Relaxed structures from a DFT study of these cases:
- tricarbonyl(trimethylenemethane)ruthenium adsorbed on a full inhibitor layer of acetic acid (bound by AcOH → C2H3O2* + ½ H2; 7.4 per nm²) on bare W(110)
- the reaction [C2H3O2]* + Ru(tmm)(CO)3 → [C2H3O2]Ru(tmm)(CO)2* + CO (Ru(tmm)(CO)3 = tricarbonyl(trimethylenemethane)ruthenium) at a full inhibitor layer of acetic acid (bound by AcOH → C2H3O2* + ½ H2; 7.4 per nm²) on bare W(110)
- the reaction Ru(tmm)(CO)3 → C7H5O3Ru* + H* (by C-H scission; Ru(tmm)(CO)3 = tricarbonyl(trimethylenemethane)ruthenium) at a full inhibitor layer of acetic acid (bound by AcOH → C2H3O2* + ½ H2; 7.4 per nm²) on bare W(110)
- the reaction Ru(tmm)(CO)3 → Ru(tmm)(CO)2* + CO* (Ru(tmm)(CO)3 = tricarbonyl(trimethylenemethane)ruthenium) at a full inhibitor layer of acetic acid (bound by AcOH → C2H3O2* + ½ H2; 7.4 per nm²) on bare W(110)
- tricarbonyl(trimethylenemethane)ruthenium adsorbed on a full inhibitor layer of acetic acid (bound by AcOH → C2H3O2* + ½ H2; 7.4 per nm²), less one molecule per cell, on bare W(110)
- the reaction Ru(tmm)(CO)3 → Ru(tmm)(CO)2* + CO* (Ru(tmm)(CO)3 = tricarbonyl(trimethylenemethane)ruthenium) at a full inhibitor layer of acetic acid (bound by AcOH → C2H3O2* + ½ H2; 7.4 per nm²), less one molecule per cell, on bare W(110)
- the reaction [C2H3O2]* + Ru(tmm)(CO)3 → [C2H3O2]Ru(tmm)(CO)2* + CO (Ru(tmm)(CO)3 = tricarbonyl(trimethylenemethane)ruthenium) at a full inhibitor layer of acetic acid (bound by AcOH → C2H3O2* + ½ H2; 7.4 per nm²), less one molecule per cell, on bare W(110)
- the reaction Ru(tmm)(CO)3 → C7H5O3Ru* + H* (by C-H scission; Ru(tmm)(CO)3 = tricarbonyl(trimethylenemethane)ruthenium) at a full inhibitor layer of acetic acid (bound by AcOH → C2H3O2* + ½ H2; 7.4 per nm²), less one molecule per cell, on bare W(110)

They can include metastable forms and reference structures, such as a clean host or a free molecule. Learned potentials proposed many of the starting structures, and made any amorphous part.

A slab (C29H39O25RuW84), relaxed in r2SCAN+rVV10 with the first 42 atoms held:
178
Lattice="12.9382 0 0 -5.9863 11.47 0 0 0 30" pbc="T T F"
W 3.862 0.273 6
W 11.586 0.819 6
W 6.373 1.365 6
W 1.159 1.912 6
W 8.883 2.458 6
W 3.669 3.004 6
W -1.545 3.55 6
W 6.179 4.096 6
W 0.965 4.643 6
W 8.69 5.189 6
W 3.476 5.735 6
W -1.738 6.281 6
W 5.986 6.827 6
W 0.772 7.374 6
W 8.497 7.92 6
W 3.283 8.466 6
W -1.931 9.012 6
W 5.793 9.558 6
W 0.579 10.104 6
W -4.635 10.651 6
W 3.09 11.197 6
W 0 0 8.235
W 7.724 0.546 8.235
W 2.51 1.092 8.235
W 10.235 1.639 8.235
W 5.021 2.185 8.235
W -0.193 2.731 8.235
W 7.531 3.277 8.235
W 2.317 3.823 8.235
W 10.042 4.37 8.235
W 4.828 4.916 8.235
W -0.386 5.462 8.235
W 7.338 6.008 8.235
W 2.124 6.554 8.235
W -3.09 7.101 8.235
W 4.635 7.647 8.235
W -0.579 8.193 8.235
W 7.145 8.739 8.235
W 1.931 9.285 8.235
W -3.283 9.832 8.235
W 4.441 10.378 8.235
W -0.772 10.924 8.235
W -1.554 3.552 10.45
W -1.928 9.011 10.448
W 3.856 0.275 10.465
W 11.586 0.814 10.457
W 6.37 1.365 10.481
W 1.159 1.917 10.459
W 8.881 2.455 10.459
W 3.673 3.013 10.47
W 6.172 4.092 10.478
W 0.974 4.64 10.463
W 8.68 5.192 10.458
W 3.483 5.731 10.47
W -1.729 6.285 10.454
W 5.977 6.824 10.474
W 0.777 7.37 10.476
W 8.5 7.92 10.455
W 3.282 8.463 10.466
W 5.796 9.564 10.473
W 0.578 10.106 10.46
W -4.628 10.652 10.46
W 3.089 11.195 10.454
W -0.214 2.735 12.632
W 10.037 4.368 12.638
W 12.923 0.024 12.66
W 7.728 0.523 12.679
W 2.527 1.08 12.669
W 10.195 1.659 12.662
W 5.023 2.181 12.69
W 7.512 3.269 12.671
W 2.294 3.831 12.691
W -0.398 5.473 12.653
W 7.361 5.981 12.66
W 2.142 6.543 12.679
W -3.094 7.121 12.651
W 4.667 7.655 12.674
W -0.581 8.185 12.68
W 7.154 8.763 12.653
W 1.969 9.259 12.658
W -3.29 9.827 12.679
W 4.44 10.405 12.676
W -0.754 10.889 12.653
W 4.812 4.929 12.784
O 12.709 0.016 14.729
O 2.525 0.825 14.745
O 10.148 1.945 14.739
O -0.121 2.847 14.702
O 7.329 3.117 14.742
O 1.951 3.642 14.736
O 9.978 4.164 14.711
O -0.432 5.679 14.721
O 7.655 6.071 14.706
O -3.26 6.983 14.706
O 6.966 8.69 14.719
O 2.049 9.018 14.724
O -3.272 10.073 14.738
O -0.544 10.895 14.718
O 7.51 0.256 14.763
O 5.28 2.245 14.772
O 4.833 4.997 14.755
O 2.25 6.802 14.769
O -0.619 7.9 14.758
O 4.906 7.856 14.764
O 4.647 10.677 14.752
C 10.004 3.057 15.323
C 0.908 3.237 15.325
C 8.662 6.527 15.315
C -0.589 6.774 15.336
C 2.262 7.933 15.339
C -3.341 11.182 15.341
C 0.527 11.184 15.327
C 5.641 11.211 15.328
C 6.326 2.653 15.362
C 5.93 8.316 15.35
C 4.859 5.071 16.055
H 3.563 3.426 16.422
H 2.806 4.993 16.499
O 5.762 5.597 16.693
C 11.531 0.121 16.771
H 11.672 1.197 16.826
C 9.835 3.099 16.81
C 0.861 3.196 16.821
C 3.705 4.446 16.772
C 8.685 6.565 16.807
C -0.72 6.703 16.824
C 2.547 8.016 16.804
C 5.928 8.47 16.837
H 0.36 9.751 16.845
C 0.587 10.815 16.776
C -3.289 11.184 16.835
C 6.416 2.564 16.854
H 9.002 3.757 17.046
H 3.026 8.97 17.01
H 7.242 1.905 17.117
H -0.11 2.839 17.148
H -1.393 5.886 17.08
H 3.183 7.191 17.121
H 8.901 7.587 17.124
H 5.093 9.097 17.138
H 3.3 0.555 17.181
H 9.651 2.107 17.212
H 1.639 2.53 17.197
H 1.044 4.183 17.243
H 9.501 5.939 17.164
H 7.74 6.22 17.21
H -1.094 7.641 17.228
H 6.863 8.919 17.162
H -2.881 10.246 17.202
H 1.57 11.02 17.195
H -4.303 11.316 17.224
H 4.575 11.325 17.183
H 5.489 2.182 17.274
H 10.734 3.518 17.27
H 6.621 3.553 17.264
H 0.25 6.463 17.263
H 5.799 7.493 17.297
H -0.183 11.347 17.336
H 1.617 7.986 17.374
H 6.34 11.123 17.35
H 3.875 4.486 17.847
O -1.335 9.355 19.336
O 3.241 10.256 19.395
O 1.718 5.838 19.506
C -0.371 9.037 19.865
C 2.459 9.593 19.905
C 1.521 6.862 19.978
Ru 1.185 8.529 20.856
C 0.095 7.674 22.617
C 0.874 9.957 22.556
H -0.138 10.333 22.631
H -0.935 7.999 22.694
C 2.461 8.142 22.657
H 1.664 10.69 22.662
H 0.273 6.617 22.77
H 2.694 7.096 22.81
H 3.287 8.835 22.764
C 1.136 8.602 22.933

A slab (C29H39O25RuW84), relaxed in r2SCAN+rVV10 with the first 42 atoms held:
178
Lattice="12.9382 0 0 -5.9863 11.47 0 0 0 30" pbc="T T F"
W 3.862 0.273 6
W 11.586 0.819 6
W 6.373 1.365 6
W 1.159 1.912 6
W 8.883 2.458 6
W 3.669 3.004 6
W -1.545 3.55 6
W 6.179 4.096 6
W 0.965 4.643 6
W 8.69 5.189 6
W 3.476 5.735 6
W -1.738 6.281 6
W 5.986 6.827 6
W 0.772 7.374 6
W 8.497 7.92 6
W 3.283 8.466 6
W -1.931 9.012 6
W 5.793 9.558 6
W 0.579 10.104 6
W -4.635 10.651 6
W 3.09 11.197 6
W 0 0 8.235
W 7.724 0.546 8.235
W 2.51 1.092 8.235
W 10.235 1.639 8.235
W 5.021 2.185 8.235
W -0.193 2.731 8.235
W 7.531 3.277 8.235
W 2.317 3.823 8.235
W 10.042 4.37 8.235
W 4.828 4.916 8.235
W -0.386 5.462 8.235
W 7.338 6.008 8.235
W 2.124 6.554 8.235
W -3.09 7.101 8.235
W 4.635 7.647 8.235
W -0.579 8.193 8.235
W 7.145 8.739 8.235
W 1.931 9.285 8.235
W -3.283 9.832 8.235
W 4.441 10.378 8.235
W -0.772 10.924 8.235
W -1.554 3.554 10.448
W -1.929 9.012 10.45
W 3.857 0.275 10.466
W 11.587 0.814 10.455
W 6.37 1.364 10.479
W 1.159 1.918 10.459
W 8.881 2.455 10.455
W 3.673 3.014 10.472
W 6.167 4.094 10.483
W 0.975 4.641 10.466
W 8.679 5.193 10.455
W 3.486 5.728 10.479
W -1.73 6.287 10.456
W 5.977 6.822 10.474
W 0.777 7.37 10.477
W 8.503 7.919 10.452
W 3.281 8.459 10.467
W 5.796 9.564 10.467
W 0.578 10.104 10.46
W -4.626 10.655 10.458
W 3.089 11.193 10.453
W -0.222 2.733 12.625
W 10.038 4.371 12.636
W 7.162 8.766 12.631
W 12.922 0.026 12.661
W 7.732 0.513 12.673
W 2.527 1.088 12.669
W 10.194 1.658 12.661
W 5.031 2.176 12.688
W 7.523 3.271 12.656
W 2.289 3.84 12.701
W -0.403 5.479 12.654
W 7.353 5.978 12.661
W 2.144 6.54 12.689
W -3.105 7.121 12.66
W 4.669 7.645 12.671
W -0.583 8.185 12.684
W 1.973 9.251 12.663
W -3.289 9.833 12.682
W 4.443 10.406 12.67
W -0.753 10.887 12.654
W 4.817 4.921 12.809
O 12.701 0.015 14.731
O 2.523 0.844 14.746
O 10.148 1.946 14.735
O 5.349 2.2 14.749
O -0.161 2.847 14.688
O 7.382 3.102 14.713
O 1.877 3.712 14.732
O 9.987 4.165 14.701
O -0.443 5.686 14.723
O 7.606 6.056 14.725
O -3.303 6.969 14.718
O 4.932 7.871 14.732
O 6.996 8.7 14.673
O 2.071 9 14.73
O -3.276 10.092 14.74
O 4.643 10.671 14.741
O -0.536 10.876 14.717
O 7.521 0.226 14.754
O 2.26 6.786 14.768
O -0.629 7.903 14.756
O 4.913 5.003 14.87
C 6.402 2.596 15.332
C 10.017 3.061 15.32
C 0.844 3.283 15.32
C 8.623 6.504 15.328
C -0.601 6.78 15.342
C 2.289 7.915 15.346
C 5.961 8.333 15.309
C 0.542 11.147 15.323
C -3.349 11.2 15.344
C 5.633 11.203 15.329
H 3.583 3.083 15.984
C 4.784 4.86 16.136
C 3.781 3.897 16.668
C 11.513 0.09 16.775
C 6.53 2.452 16.809
C 9.87 3.115 16.806
C 0.769 3.262 16.815
H 2.871 4.481 16.787
C 8.64 6.51 16.82
C -0.745 6.718 16.827
C 2.614 7.967 16.803
C 5.99 8.451 16.782
H 0.448 9.673 16.808
C 0.619 10.749 16.762
C -3.313 11.208 16.838
H 11.683 1.161 16.857
H 7.422 1.868 17.031
H 9.014 3.745 17.044
O 5.451 5.525 16.977
H 3.368 7.215 17.033
H -0.2 2.886 17.125
H -1.422 5.904 17.083
H 2.979 8.959 17.06
H 5.106 8.967 17.145
H 6.89 8.962 17.11
H 3.285 0.57 17.189
H 5.652 1.967 17.22
H 9.733 2.129 17.237
H 1.551 2.622 17.223
H 10.752 3.586 17.247
H 0.911 4.261 17.227
H 9.484 5.921 17.175
H 7.711 6.109 17.218
H 5.964 7.442 17.186
H 8.793 7.532 17.171
H -1.121 7.659 17.223
H -2.928 10.262 17.214
H 1.591 10.989 17.187
H 4.542 11.313 17.166
H -4.327 11.36 17.216
H 6.647 3.437 17.261
H 0.216 6.482 17.288
H -0.175 11.227 17.336
H 1.735 7.761 17.414
H 6.294 11.059 17.362
H 4.085 3.557 17.655
H 7.724 4.281 19.112
H 5.763 2.723 19.197
Ru 5.155 5.579 19.266
C 3.284 5.677 19.274
O 2.133 5.702 19.38
C 5.421 7.42 19.49
C 8.421 1.049 19.634
C 5.31 3.398 19.909
C 7.228 4.894 19.857
O 5.568 8.507 19.851
H 7.841 5.652 20.329
O 7.725 0.603 20.398
H 4.425 3.03 20.415
C 6.141 4.331 20.592
C 5.408 5.279 21.389
H 4.519 4.937 21.905
H 5.955 6.074 21.884

A slab (C28H39O24RuW84), relaxed in r2SCAN+rVV10 with the first 42 atoms held:
176
Lattice="12.9382 0 0 -5.9863 11.47 0 0 0 30" pbc="T T F"
W 3.862 0.273 6
W 11.586 0.819 6
W 6.373 1.365 6
W 1.159 1.912 6
W 8.883 2.458 6
W 3.669 3.004 6
W -1.545 3.55 6
W 6.179 4.096 6
W 0.965 4.643 6
W 8.69 5.189 6
W 3.476 5.735 6
W -1.738 6.281 6
W 5.986 6.827 6
W 0.772 7.374 6
W 8.497 7.92 6
W 3.283 8.466 6
W -1.931 9.012 6
W 5.793 9.558 6
W 0.579 10.104 6
W -4.635 10.651 6
W 3.09 11.197 6
W 0 0 8.235
W 7.724 0.546 8.235
W 2.51 1.092 8.235
W 10.235 1.639 8.235
W 5.021 2.185 8.235
W -0.193 2.731 8.235
W 7.531 3.277 8.235
W 2.317 3.823 8.235
W 10.042 4.37 8.235
W 4.828 4.916 8.235
W -0.386 5.462 8.235
W 7.338 6.008 8.235
W 2.124 6.554 8.235
W -3.09 7.101 8.235
W 4.635 7.647 8.235
W -0.579 8.193 8.235
W 7.145 8.739 8.235
W 1.931 9.285 8.235
W -3.283 9.832 8.235
W 4.441 10.378 8.235
W -0.772 10.924 8.235
W -1.554 3.554 10.448
W 3.857 0.275 10.466
W 11.586 0.814 10.455
W 6.369 1.364 10.479
W 1.16 1.919 10.458
W 8.881 2.455 10.455
W 3.673 3.014 10.472
W 6.167 4.094 10.483
W 0.975 4.641 10.466
W 8.679 5.192 10.456
W 3.486 5.728 10.48
W -1.73 6.287 10.457
W 5.977 6.822 10.474
W 0.777 7.37 10.477
W 8.503 7.919 10.452
W 3.281 8.459 10.467
W -1.928 9.012 10.45
W 5.795 9.564 10.467
W 0.578 10.104 10.46
W -4.626 10.654 10.457
W 3.088 11.193 10.453
W -0.224 2.733 12.623
W 10.037 4.371 12.637
W 7.163 8.765 12.63
W -0.015 0.027 12.66
W 7.731 0.515 12.674
W 2.527 1.088 12.669
W 10.192 1.657 12.66
W 5.031 2.177 12.689
W 7.522 3.271 12.657
W 2.286 3.841 12.702
W -0.403 5.479 12.655
W 7.352 5.978 12.66
W 2.144 6.541 12.69
W -3.105 7.121 12.66
W 4.67 7.646 12.672
W -0.584 8.185 12.684
W 1.972 9.253 12.663
W -3.289 9.833 12.681
W 4.443 10.405 12.67
W -0.752 10.887 12.655
W 4.813 4.921 12.809
O 12.707 0.014 14.728
O 2.525 0.844 14.746
O 10.144 1.944 14.736
O -0.166 2.844 14.686
O 7.381 3.109 14.714
O 1.87 3.711 14.733
O 9.986 4.164 14.704
O -0.443 5.686 14.724
O 7.601 6.054 14.724
O -3.308 6.968 14.719
O 4.937 7.871 14.736
O 7.001 8.698 14.672
O 2.066 9.006 14.728
O -3.273 10.092 14.739
O 4.647 10.672 14.741
O -0.535 10.879 14.717
O 7.52 0.233 14.755
O 5.349 2.203 14.752
O 2.258 6.791 14.769
O -0.632 7.903 14.756
O 4.897 5.002 14.869
C 6.399 2.608 15.335
C 10.014 3.059 15.32
C 0.838 3.279 15.32
C 8.617 6.504 15.328
C -0.603 6.781 15.342
C 2.283 7.921 15.346
C 5.967 8.333 15.31
C -3.345 11.201 15.343
C 0.541 11.157 15.325
C 5.639 11.202 15.327
H 3.594 3.06 15.979
C 4.747 4.871 16.133
C 3.772 3.879 16.662
C 11.524 0.092 16.773
H 11.667 1.167 16.848
C 6.522 2.485 16.815
C 9.863 3.113 16.807
C 0.758 3.254 16.814
H 2.848 4.439 16.785
C 8.627 6.513 16.82
C -0.754 6.718 16.827
C 2.602 7.976 16.803
C 5.996 8.469 16.782
H 0.447 9.696 16.823
C 0.611 10.772 16.768
C -3.302 11.208 16.837
H 7.411 1.901 17.049
H 9.002 3.735 17.043
O 5.372 5.571 16.978
H 3.357 7.227 17.036
H -0.213 2.881 17.119
H -1.445 5.914 17.076
H 2.96 8.969 17.063
H 5.109 8.985 17.134
H 6.893 8.993 17.1
H 3.283 0.581 17.186
H 5.643 2.01 17.236
H 9.731 2.123 17.233
H 1.535 2.606 17.221
H 0.906 4.249 17.233
H 9.456 5.906 17.18
H 7.688 6.133 17.212
H 5.977 7.469 17.207
H 8.801 7.532 17.17
H -1.118 7.663 17.222
H -2.898 10.269 17.21
H 1.576 11.022 17.201
H -4.317 11.341 17.22
H 4.565 11.289 17.177
H 6.642 3.477 17.252
H 10.741 3.588 17.251
H 0.2 6.465 17.292
H -0.193 11.249 17.329
H 1.72 7.765 17.41
H 6.325 11.085 17.354
H 4.086 3.547 17.65
H 5.874 2.861 19.242
H 7.672 4.588 19.164
C 3.13 5.611 19.231
O 1.978 5.574 19.32
Ru 5.002 5.654 19.252
C 5.091 7.512 19.448
O 5.118 8.618 19.782
C 5.342 3.501 19.933
C 7.113 5.165 19.893
H 4.482 3.062 20.424
H 7.647 5.983 20.362
C 6.068 4.517 20.617
C 5.236 5.406 21.384
H 4.371 4.994 21.889
H 5.699 6.253 21.877

A slab (C27H36O23RuW84), relaxed in r2SCAN+rVV10 with the first 42 atoms held:
171
Lattice="12.9382 0 0 -5.9863 11.47 0 0 0 30" pbc="T T F"
W 3.862 0.273 6
W 11.586 0.819 6
W 6.373 1.365 6
W 1.159 1.912 6
W 8.883 2.458 6
W 3.669 3.004 6
W -1.545 3.55 6
W 6.179 4.096 6
W 0.965 4.643 6
W 8.69 5.189 6
W 3.476 5.735 6
W -1.738 6.281 6
W 5.986 6.827 6
W 0.772 7.374 6
W 8.497 7.92 6
W 3.283 8.466 6
W -1.931 9.012 6
W 5.793 9.558 6
W 0.579 10.104 6
W -4.635 10.651 6
W 3.09 11.197 6
W 0 0 8.235
W 7.724 0.546 8.235
W 2.51 1.092 8.235
W 10.235 1.639 8.235
W 5.021 2.185 8.235
W -0.193 2.731 8.235
W 7.531 3.277 8.235
W 2.317 3.823 8.235
W 10.042 4.37 8.235
W 4.828 4.916 8.235
W -0.386 5.462 8.235
W 7.338 6.008 8.235
W 2.124 6.554 8.235
W -3.09 7.101 8.235
W 4.635 7.647 8.235
W -0.579 8.193 8.235
W 7.145 8.739 8.235
W 1.931 9.285 8.235
W -3.283 9.832 8.235
W 4.441 10.378 8.235
W -0.772 10.924 8.235
W 3.859 0.273 10.469
W 11.591 0.817 10.47
W 6.376 1.364 10.485
W 1.156 1.919 10.472
W 8.888 2.456 10.467
W 3.67 3.005 10.458
W -1.552 3.548 10.467
W 6.18 4.088 10.467
W 0.966 4.639 10.468
W 8.683 5.189 10.461
W 3.478 5.734 10.467
W -1.735 6.283 10.463
W 5.973 6.812 10.451
W 0.772 7.37 10.479
W 8.495 7.923 10.456
W 3.278 8.465 10.464
W -1.928 9.015 10.453
W 5.798 9.562 10.464
W 0.578 10.108 10.466
W -4.62 10.672 10.454
W 3.093 11.194 10.459
W 7.153 8.75 12.535
W 12.93 0 12.681
W 7.736 0.533 12.686
W 2.529 1.078 12.679
W 10.219 1.648 12.678
W 5.013 2.199 12.686
W -0.18 2.724 12.68
W 7.511 3.294 12.673
W 2.317 3.836 12.685
W 10.034 4.36 12.671
W 4.812 4.936 12.68
W -0.414 5.468 12.667
W 7.344 6.013 12.655
W 2.116 6.549 12.672
W -3.109 7.114 12.65
W 4.675 7.653 12.664
W -0.591 8.191 12.681
W 1.957 9.267 12.667
W -3.293 9.831 12.685
W 4.449 10.368 12.684
W -0.756 10.9 12.664
O 7.3 3.224 14.743
O 2.11 3.704 14.748
O 4.886 5.225 14.75
O -0.478 5.682 14.742
O -3.297 7.018 14.726
O 1.968 9.026 14.741
O -0.553 10.965 14.729
O 7.499 0.335 14.774
O 2.519 0.82 14.756
O 10.238 1.903 14.755
O 5.235 2.383 14.769
O 0.048 2.852 14.761
O 9.989 4.121 14.756
O 7.526 6.323 14.756
O 2.137 6.802 14.765
O 4.79 7.457 14.768
O -0.667 7.904 14.765
O -3.294 10.065 14.763
O 4.626 10.506 14.755
O 6.726 11.26 14.778
C -0.663 6.779 15.345
C 8.567 6.754 15.333
C 2.09 7.926 15.35
C 0.498 11.309 15.345
C 6.252 2.857 15.353
C 10.098 3.011 15.352
C 1.091 3.263 15.351
C 4.881 6.337 15.354
C 5.658 10.904 15.362
C -3.356 11.181 15.357
C 6.257 2.994 16.842
C 10.088 3 16.849
C 1.112 3.237 16.846
C 5.004 6.304 16.846
C -0.904 6.709 16.822
C 8.515 7.019 16.807
C 2.193 7.979 16.843
C 0.497 11.103 16.827
C 5.634 10.917 16.86
C -3.315 11.183 16.853
H -1.741 6.03 16.998
H 0.114 10.103 17.031
H 6.613 3.988 17.104
H 5.983 5.904 17.106
H 7.568 7.491 17.065
H -3.596 7.662 17.094
H 3.018 8.641 17.11
H 12.102 0.351 17.234
H 3.028 0.675 17.219
H 9.663 2.065 17.213
H 0.731 2.281 17.206
H 11.119 3.073 17.204
H 2.123 3.403 17.213
H 9.524 3.85 17.231
H 0.454 4.023 17.225
H -1.133 7.695 17.225
H 6.192 10.054 17.237
H -2.68 10.374 17.209
H 4.608 10.859 17.218
H -4.327 11.019 17.234
H 1.496 11.223 17.241
H 5.796 0.339 17.296
H 6.963 2.281 17.272
H 5.264 2.83 17.255
H 4.255 5.628 17.262
H -0.03 6.294 17.327
H 2.35 6.989 17.26
H 4.898 7.298 17.271
H 1.283 8.41 17.259
H 8.579 6.075 17.355
O -0.886 4.299 19.514
O -2.662 8.598 19.473
O 7.42 4.889 19.558
C -1.703 4.93 20.005
C 8.376 5.293 20.04
C -2.804 7.584 19.984
Ru -3.016 5.948 20.953
C 9.774 4.589 22.728
C -1.707 6.511 22.683
C 8.838 6.812 22.713
H 10.617 3.918 22.836
H -0.831 5.884 22.791
H 7.837 6.421 22.844
H -1.544 7.577 22.779
H -3.992 7.885 22.81
H 8.794 4.147 22.86
C -2.986 5.975 23.032

A slab (C27H36O23RuW84), relaxed in r2SCAN+rVV10 with the first 42 atoms held:
171
Lattice="12.9382 0 0 -5.9863 11.47 0 0 0 30" pbc="T T F"
W 3.862 0.273 6
W 11.586 0.819 6
W 6.373 1.365 6
W 1.159 1.912 6
W 8.883 2.458 6
W 3.669 3.004 6
W -1.545 3.55 6
W 6.179 4.096 6
W 0.965 4.643 6
W 8.69 5.189 6
W 3.476 5.735 6
W -1.738 6.281 6
W 5.986 6.827 6
W 0.772 7.374 6
W 8.497 7.92 6
W 3.283 8.466 6
W -1.931 9.012 6
W 5.793 9.558 6
W 0.579 10.104 6
W -4.635 10.651 6
W 3.09 11.197 6
W 0 0 8.235
W 7.724 0.546 8.235
W 2.51 1.092 8.235
W 10.235 1.639 8.235
W 5.021 2.185 8.235
W -0.193 2.731 8.235
W 7.531 3.277 8.235
W 2.317 3.823 8.235
W 10.042 4.37 8.235
W 4.828 4.916 8.235
W -0.386 5.462 8.235
W 7.338 6.008 8.235
W 2.124 6.554 8.235
W -3.09 7.101 8.235
W 4.635 7.647 8.235
W -0.579 8.193 8.235
W 7.145 8.739 8.235
W 1.931 9.285 8.235
W -3.283 9.832 8.235
W 4.441 10.378 8.235
W -0.772 10.924 8.235
W 3.858 0.274 10.469
W 11.59 0.816 10.469
W 6.374 1.365 10.484
W 1.157 1.919 10.471
W 8.887 2.457 10.466
W 3.671 3.005 10.458
W -1.552 3.547 10.467
W 6.179 4.088 10.467
W 0.967 4.638 10.467
W 8.684 5.19 10.462
W 3.477 5.734 10.467
W -1.736 6.283 10.463
W 5.973 6.811 10.451
W 0.772 7.37 10.479
W 8.495 7.922 10.458
W 3.278 8.466 10.463
W -1.928 9.014 10.453
W 5.798 9.562 10.463
W 0.577 10.109 10.465
W -4.62 10.671 10.455
W 3.092 11.194 10.458
W 7.154 8.749 12.535
W 12.93 0 12.679
W 7.735 0.535 12.685
W 2.528 1.081 12.678
W 10.218 1.647 12.677
W 5.013 2.2 12.688
W -0.181 2.723 12.677
W 7.511 3.294 12.673
W 2.315 3.837 12.686
W 10.036 4.359 12.671
W 4.81 4.934 12.679
W -0.413 5.467 12.663
W 7.345 6.012 12.657
W 2.116 6.551 12.672
W -3.109 7.114 12.657
W 4.675 7.653 12.662
W -0.591 8.192 12.681
W 1.956 9.268 12.665
W -3.293 9.831 12.686
W 4.448 10.368 12.682
W -0.758 10.901 12.663
O 7.301 3.227 14.745
O -0.465 5.679 14.734
O -3.299 7.008 14.737
O 1.969 9.034 14.736
O -0.554 10.967 14.729
O 7.498 0.338 14.773
O 2.514 0.824 14.758
O 10.239 1.899 14.754
O 5.235 2.385 14.771
O 0.039 2.856 14.759
O 2.101 3.712 14.751
O 9.996 4.117 14.756
O 4.882 5.226 14.75
O 7.53 6.297 14.756
O 2.139 6.811 14.765
O 4.792 7.457 14.765
O -0.662 7.901 14.767
O -3.296 10.069 14.764
O 4.624 10.504 14.751
O 6.723 11.258 14.774
C 8.57 6.72 15.342
C -0.647 6.774 15.341
C 2.096 7.936 15.348
C 0.497 11.313 15.343
C 6.252 2.861 15.354
C 10.105 3.006 15.351
C 1.079 3.274 15.35
C 4.878 6.338 15.353
C 5.654 10.905 15.359
C -3.362 11.184 15.357
C 6.254 2.999 16.845
C 10.1 2.995 16.848
C 1.09 3.248 16.846
C 5 6.311 16.845
C -0.867 6.69 16.82
C 8.502 6.952 16.821
C 2.209 7.996 16.839
C 0.496 11.107 16.826
C 5.626 10.932 16.855
C -3.334 11.188 16.854
H -1.679 5.983 16.999
H 7.65 7.599 17.038
H 0.13 10.101 17.028
H 6.621 3.989 17.107
H 5.984 5.924 17.103
H 3.026 8.673 17.096
H 12.113 0.357 17.223
H 3.058 0.66 17.221
H 9.649 2.073 17.215
H 0.834 2.246 17.194
H 11.137 3.029 17.197
H 2.067 3.541 17.224
H 0.328 3.939 17.219
H 9.571 3.864 17.235
H -3.524 7.419 17.178
H -1.122 7.663 17.236
H 6.165 10.061 17.244
H -2.746 10.345 17.216
H 4.599 10.899 17.212
H -4.357 11.083 17.226
H 1.492 11.242 17.242
H 5.782 0.332 17.293
H 6.949 2.276 17.275
H 5.257 2.845 17.252
H 4.257 5.632 17.265
H 8.343 6.009 17.349
H 0.029 6.3 17.307
H 2.385 7.012 17.26
H 4.887 7.306 17.266
H 1.296 8.414 17.261
O 1.983 5.476 19.394
O -2.72 5.597 19.496
O -0.468 1.512 19.584
C 1.08 5.012 19.923
C -0.434 2.561 20.039
C -1.817 5.088 19.98
Ru -0.37 4.259 20.918
C -0.295 5.714 22.622
C 0.847 3.59 22.676
C -1.564 3.665 22.719
H -1.194 6.308 22.73
H 0.643 6.251 22.698
H 0.843 2.518 22.827
H 1.811 4.078 22.754
H 10.447 4.213 22.829
H 11.316 2.594 22.871
C -0.331 4.335 22.995
